Orthorhombic CsKAgF5 from first principles

This crystal was derived from Cs2AgF5 (P4/mmm; itself a constructed crystal) by replacing 50% of the Cs by K in an ordered pattern.

r2SCAN: meta-GGA DFT (our DFT code), gave the structure
PBEsol: plane-wave DFT (our DFT code), relaxed for itself
PET-MAD-S 1.6: machine-learned potential, relaxed for itself

Computing times, on virtual CPUs of a shared AMD EPYC server
Method | k-points | One run
r2SCAN (our DFT code) | 6×6×9 | 59 s on 1 CPU
r2SCAN (VASP) | 6×6×9 | not given
PBEsol (our DFT code) | 6×6×9 | 44 s on 1 CPU
r2SCAN+D3(BJ) (GPAW) | 6×6×9 | not given
TASK (VASP) | 6×6×9 | not given
HSE06 (our DFT code) | 6×6×9 | 40 s on 6 CPUs
HSE12s (our DFT code) | 6×6×9 | 57 s on 6 CPUs
PET-MAD-S 1.6 | n/a | under 1 s on 1 CPU
One run is the wall time to compute the 8-atom cell from scratch, at fixed geometry with those k-points, plus any analysis of its bands, orbitals and charges, which differs between methods.

A machine-learned potential finds that this structure, once disturbed, distorts and gains at least 15 meV per atom. The density of states is a broadened average over interpolated bands, and can be 20% or more from the value at the Fermi level itself.

Formation energy (eV/atom): r2SCAN gives −2.136, PBEsol gives −1.961, PET-MAD-S 1.6 gives −2.157
Volume per atom (Å³): r2SCAN gives 20.08, PBEsol gives 19.98, PET-MAD-S 1.6 gives 19.92
Bulk modulus (GPa): PET-MAD-S 1.6 gives 23
Density of states within 0.4 eV of E_F (states/eV per atom): r2SCAN gives 0.43, PBEsol gives 0.44

It has no band gap in r2SCAN, and the states at the Fermi level are mainly F p and Ag d. Local-orbital LDA in the program SIESTA disagrees on the volume per atom, giving 17.95 Å³.

At 0 K, r2SCAN finds no imaginary vibration at the zone centre, though PBEsol finds almost no stiffness against one strain.

The crystal is orthorhombic (Pmmm). Its primitive cell in JSON:
{"lattice_angstrom": [[6.4009, 0.0, 0.0], [0.0, 5.754, 0.0], [0.0, 0.0, 4.3621]], "species": ["F", "F", "F", "F", "F", "Ag", "K", "Cs"], "fractional": [[0.0, 0.0, 0.5], [0.2183, 0.2492, 0.0], [0.7817, 0.7508, 0.0], [0.7817, 0.2492, 0.0], [0.2183, 0.7508, 0.0], [0.0, 0.0, 0.0], [0.0, 0.5, 0.5], [0.5, 0.0, 0.5]]}